Relaxed structures: P-62m TaN(10-11) on Pnma Cd2GeAs4(001)

4 cells of TaN(10-11) on 2 of Cd2GeAs4(001), with [1-210] along [110]; the film is strained by +0.2% and −3.7% in the plane and +1.3% along its normal. The learned potential PET-MAD placed the film on the substrate, for up to three pairs of terminations. DFT then relaxed up to 6 Å on each side of the interface, with the rest of the substrate held and the rest of the film rigid, and the same atoms of each slab alone.

The interface (64 As, 32 Cd, 16 Ge, 60 N and 60 Ta atoms), relaxed in r2SCAN+rVV10:
232
Lattice="7.2303 7.4164 0 -7.2303 7.4164 0 0 0 50.4" pbc="T T F"
As 0.278 3.782 6.81
As -6.958 7.347 6.807
As 0.272 7.347 6.807
As 0.278 11.199 6.81
Cd -4.605 7.417 7.943
Cd 2.626 7.417 7.943
Cd 2.626 3.703 7.953
Cd 2.626 11.12 7.953
Ge -0.465 1.857 8.116
Ge -0.465 9.273 8.116
As -0.747 5.564 8.155
As -0.747 12.981 8.155
As -2.85 9.269 8.689
As 4.38 9.269 8.689
As -4.309 5.564 9.859
As 2.921 5.564 9.859
As 0.808 1.851 10.234
As 0.808 9.267 10.234
Ge 0.538 5.564 10.266
Ge 0.538 12.98 10.266
Cd -2.917 3.505 10.887
Cd -2.922 7.627 10.888
Cd 4.308 7.627 10.888
Cd -2.917 10.922 10.887
As -0.329 3.625 11.461
As -0.333 7.5 11.463
As 6.898 7.5 11.463
As -0.329 11.041 11.461
As 3.29 3.61 13.341
As -3.94 7.514 13.341
As 3.29 7.514 13.341
As 3.29 11.027 13.341
Cd 0.666 3.518 13.914
Cd -6.564 7.607 13.914
Cd 0.666 7.607 13.914
Cd 0.666 10.934 13.914
Ge -3.039 5.562 14.517
Ge 4.191 5.562 14.517
As -2.787 9.271 14.588
As 4.443 9.271 14.588
As -0.675 5.562 15.057
As -0.675 12.979 15.057
As 0.675 1.854 16.082
As 0.675 9.271 16.082
As -4.444 5.562 16.551
As 2.787 5.562 16.551
Ge -4.191 9.271 16.622
Ge 3.039 9.271 16.622
Cd -0.666 3.898 17.225
Cd -0.666 7.226 17.225
Cd 6.564 7.226 17.225
Cd -0.666 11.315 17.225
As -3.29 3.806 17.797
As -3.29 7.318 17.797
As 3.94 7.318 17.797
As -3.29 11.223 17.797
As 0.325 3.806 19.707
As -6.905 7.318 19.707
As 0.325 7.318 19.707
As 0.325 11.223 19.707
Cd 2.949 3.898 20.279
Cd -4.281 7.226 20.279
Cd 2.949 7.226 20.279
Cd 2.949 11.315 20.279
Ge -0.576 1.854 20.882
Ge -0.576 9.271 20.882
As -0.828 5.562 20.953
As -0.828 12.979 20.953
As -2.94 9.271 21.422
As 4.29 9.271 21.422
As -4.29 5.562 22.448
As 2.94 5.562 22.448
As 0.828 1.854 22.916
As 0.828 9.271 22.916
Ge 0.576 5.562 22.987
Ge 0.576 12.979 22.987
Cd -2.949 3.518 23.59
Cd -2.949 7.607 23.59
Cd 4.281 7.607 23.59
Cd -2.949 10.934 23.59
As -0.325 3.61 24.163
As -0.325 7.514 24.163
As 6.905 7.515 24.163
As -0.325 11.027 24.163
As 3.258 3.569 26.033
As 3.193 7.575 26.043
As -3.856 7.498 26.106
As 3.29 11.096 26.145
Cd 0.635 3.546 26.618
Cd -6.476 7.608 26.588
Cd 0.478 7.526 26.712
Cd 0.664 10.785 26.657
Ge 4.242 5.571 27.012
As 4.501 9.268 27.221
As -2.712 9.305 27.284
Ge -3.135 5.608 27.494
As -0.658 12.947 27.638
As -0.724 5.429 27.888
As 0.867 1.877 28.706
As 0.748 9.234 29.038
As 2.905 5.532 29.062
Ge 3.125 9.305 29.271
Ge -3.99 8.864 29.433
As -4.548 5.715 29.617
Cd 6.562 7.407 29.593
Cd 0.528 6.639 29.902
Cd 0.339 11.792 29.908
Cd -0.4 3.534 30.377
As 3.954 7.241 30.412
As 3.497 3.739 30.532
As -3.238 3.826 30.484
As -1.636 7.83 31.012
N -0.562 11.403 31.946
N 1.258 5.904 32.005
N -4.301 7.717 32.109
N 4.917 9.576 32.077
Ta -3.768 5.798 32.403
Ta 1.744 4.002 32.53
Ta 5.349 7.716 32.545
Ta -0.084 9.504 32.469
Ta -2.336 11.735 32.847
Ta -0.503 6.226 32.901
N 1.696 8.531 32.893
Ta 3.117 9.948 32.874
N -0.147 14.031 32.914
N -1.924 4.846 32.977
Ta -5.976 8.026 32.977
N -3.76 10.325 33.023
Ta -0.957 3.022 33.297
Ta 2.632 6.707 33.276
Ta -2.848 8.523 33.306
Ta 0.813 12.246 33.269
N 4.628 6.095 33.822
N 2.813 11.702 33.849
N 1.005 2.429 33.875
N -0.801 7.994 33.89
N 2.262 4.879 34.399
N -3.173 6.722 34.392
N 5.892 8.574 34.416
N 0.453 10.413 34.374
Ta 0.976 8.436 34.936
Ta 2.768 2.881 34.987
Ta -2.655 4.743 34.95
Ta 6.386 6.568 34.954
N -0.866 3.715 35.376
Ta 0.548 5.164 35.391
Ta -4.897 7.001 35.379
N 2.756 7.41 35.363
Ta 4.157 8.871 35.375
N -2.682 9.258 35.384
Ta -1.267 10.709 35.36
N 0.931 12.952 35.366
Ta 3.737 5.596 35.749
Ta 0.117 1.888 35.77
Ta -1.688 7.447 35.768
Ta 1.928 11.151 35.751
N 0.268 6.921 36.341
N 3.877 10.622 36.339
N -1.543 12.461 36.333
N -5.16 8.762 36.351
N 3.331 3.781 36.867
N -2.095 5.631 36.859
N 6.942 7.481 36.858
N 1.521 9.338 36.85
Ta -1.579 3.639 37.419
Ta 2.042 7.347 37.417
Ta -3.384 9.199 37.43
Ta 0.23 12.902 37.418
N 0.218 2.612 37.829
Ta 1.602 4.071 37.84
Ta -3.821 5.925 37.84
N 3.833 6.321 37.829
Ta 5.217 7.78 37.84
N -1.589 8.175 37.829
Ta -0.206 9.634 37.84
N 2.026 11.883 37.829
Ta -0.623 6.353 38.24
Ta -6.046 8.207 38.24
Ta 2.992 10.062 38.24
Ta -2.431 11.916 38.24
N 1.342 5.823 38.798
N -4.081 7.677 38.798
N 4.957 9.531 38.798
N -0.465 11.385 38.798
N -1.03 4.535 39.325
N 2.585 8.244 39.325
N -2.838 10.098 39.325
N 0.777 13.806 39.325
Ta -0.504 2.549 39.9
Ta 3.111 6.257 39.9
Ta -2.311 8.111 39.9
Ta 1.304 11.82 39.9
N 1.27 1.519 40.306
Ta 2.681 2.957 40.324
Ta -2.741 4.811 40.324
N 4.886 5.227 40.306
Ta 6.296 6.665 40.324
N -0.537 7.081 40.306
Ta 0.874 8.52 40.324
N 3.078 10.79 40.306
Ta 0.451 5.27 40.702
Ta -4.972 7.124 40.702
Ta 4.066 8.978 40.702
Ta -1.357 10.832 40.702
N 2.407 4.732 41.26
N -3.016 6.586 41.26
N 6.022 8.44 41.26
N 0.599 10.294 41.26
N 0.008 3.455 41.785
N 3.624 7.163 41.785
N -1.799 9.018 41.785
N 1.816 12.726 41.785
Ta 0.631 1.407 42.392
Ta 4.247 5.115 42.392
Ta -1.176 6.969 42.392
Ta 2.439 10.678 42.392
Ta -1.734 3.8 42.784
Ta 1.882 7.508 42.784
Ta -3.541 9.362 42.784
Ta 0.074 13.071 42.784
N 0.592 5.977 42.857
N -4.83 7.831 42.857
N 4.207 9.685 42.857
N -1.215 11.54 42.857
Ta 1.576 4.156 43.056
Ta -3.847 6.01 43.056
Ta 5.191 7.864 43.056
Ta -0.232 9.719 43.056
N 3.378 3.677 43.666
N -2.045 5.531 43.666
N 6.993 7.386 43.666
N 1.571 9.24 43.666

The strained slab of P-62m TaN(10-11) alone (60 N and 60 Ta atoms), relaxed in r2SCAN+rVV10:
120
Lattice="7.2303 7.4164 0 -7.2303 7.4164 0 0 0 25.6" pbc="T T F"
N 1.184 5.868 6.981
N -4.238 7.722 6.981
N 4.799 9.576 6.981
N -0.623 11.431 6.981
Ta 1.65 4.051 7.555
Ta -3.773 5.905 7.555
Ta 5.265 7.759 7.555
Ta -0.158 9.613 7.555
N -1.978 4.834 7.832
N 1.637 8.542 7.832
N -3.786 10.396 7.832
N -0.171 14.104 7.832
Ta -0.523 6.206 7.903
Ta -5.945 8.06 7.903
Ta 3.093 9.914 7.903
Ta -2.33 11.768 7.903
Ta -1.003 3.034 8.219
Ta 2.612 6.742 8.219
Ta -2.81 8.596 8.219
Ta 0.805 12.305 8.219
N 0.98 2.426 8.854
N 4.596 6.135 8.854
N -0.827 7.989 8.854
N 2.788 11.697 8.854
N 2.229 4.869 9.364
N -3.194 6.723 9.364
N 5.844 8.577 9.364
N 0.422 10.431 9.364
Ta 2.745 2.87 9.919
Ta -2.677 4.724 9.919
Ta 6.36 6.578 9.919
Ta 0.938 8.432 9.919
N -0.901 3.69 10.326
Ta 0.496 5.152 10.339
Ta -4.926 7.006 10.339
N 2.714 7.399 10.326
Ta 4.111 8.86 10.339
N -2.709 9.253 10.326
Ta -1.311 10.714 10.339
N 0.906 12.961 10.326
Ta 0.084 1.886 10.73
Ta 3.7 5.594 10.73
Ta -1.723 7.448 10.73
Ta 1.892 11.156 10.73
N 0.231 6.913 11.307
N -5.192 8.767 11.307
N 3.846 10.621 11.307
N -1.577 12.475 11.307
N 3.296 3.774 11.823
N -2.127 5.628 11.823
N 6.911 7.482 11.823
N 1.489 9.336 11.823
Ta -1.608 3.634 12.384
Ta 2.007 7.343 12.384
Ta -3.416 9.197 12.384
Ta 0.199 12.905 12.384
N 0.186 2.611 12.796
Ta 1.57 4.069 12.806
Ta -3.853 5.924 12.806
N 3.802 6.319 12.796
Ta 5.185 7.778 12.806
N -1.621 8.173 12.796
Ta -0.238 9.632 12.806
N 1.994 11.881 12.796
Ta -0.655 6.352 13.207
Ta -6.077 8.206 13.207
Ta 2.96 10.06 13.207
Ta -2.462 11.914 13.207
N 1.31 5.821 13.765
N -4.112 7.675 13.765
N 4.926 9.529 13.765
N -0.497 11.384 13.765
N -1.062 4.534 14.292
N 2.553 8.242 14.292
N -2.869 10.096 14.292
N 0.746 13.804 14.292
Ta -0.535 2.547 14.867
Ta 3.08 6.255 14.867
Ta -2.343 8.11 14.867
Ta 1.272 11.818 14.867
N 1.239 1.517 15.273
Ta 2.65 2.955 15.291
Ta -2.773 4.809 15.291
N 4.854 5.226 15.273
Ta 6.265 6.664 15.291
N -0.569 7.08 15.273
Ta 0.842 8.518 15.291
N 3.046 10.788 15.273
Ta 0.419 5.268 15.668
Ta -5.004 7.122 15.668
Ta 4.034 8.976 15.668
Ta -1.389 10.83 15.668
N 2.375 4.73 16.226
N -3.048 6.584 16.226
N 5.99 8.438 16.226
N 0.567 10.293 16.226
N -0.023 3.453 16.752
N 3.592 7.162 16.752
N -1.831 9.016 16.752
N 1.784 12.724 16.752
Ta 0.6 1.405 17.359
Ta 4.215 5.113 17.359
Ta -1.208 6.968 17.359
Ta 2.407 10.676 17.359
Ta -1.765 3.798 17.751
N 0.561 5.976 17.824
Ta 1.85 7.506 17.751
N -4.862 7.83 17.824
Ta -3.573 9.36 17.751
N 4.176 9.684 17.824
N -1.247 11.538 17.824
Ta 0.042 13.069 17.751
Ta 1.544 4.154 18.023
Ta -3.879 6.009 18.023
Ta 5.159 7.863 18.023
Ta -0.263 9.717 18.023
N 3.346 3.676 18.633
N -2.076 5.53 18.633
N 6.962 7.384 18.633
N 1.539 9.238 18.633
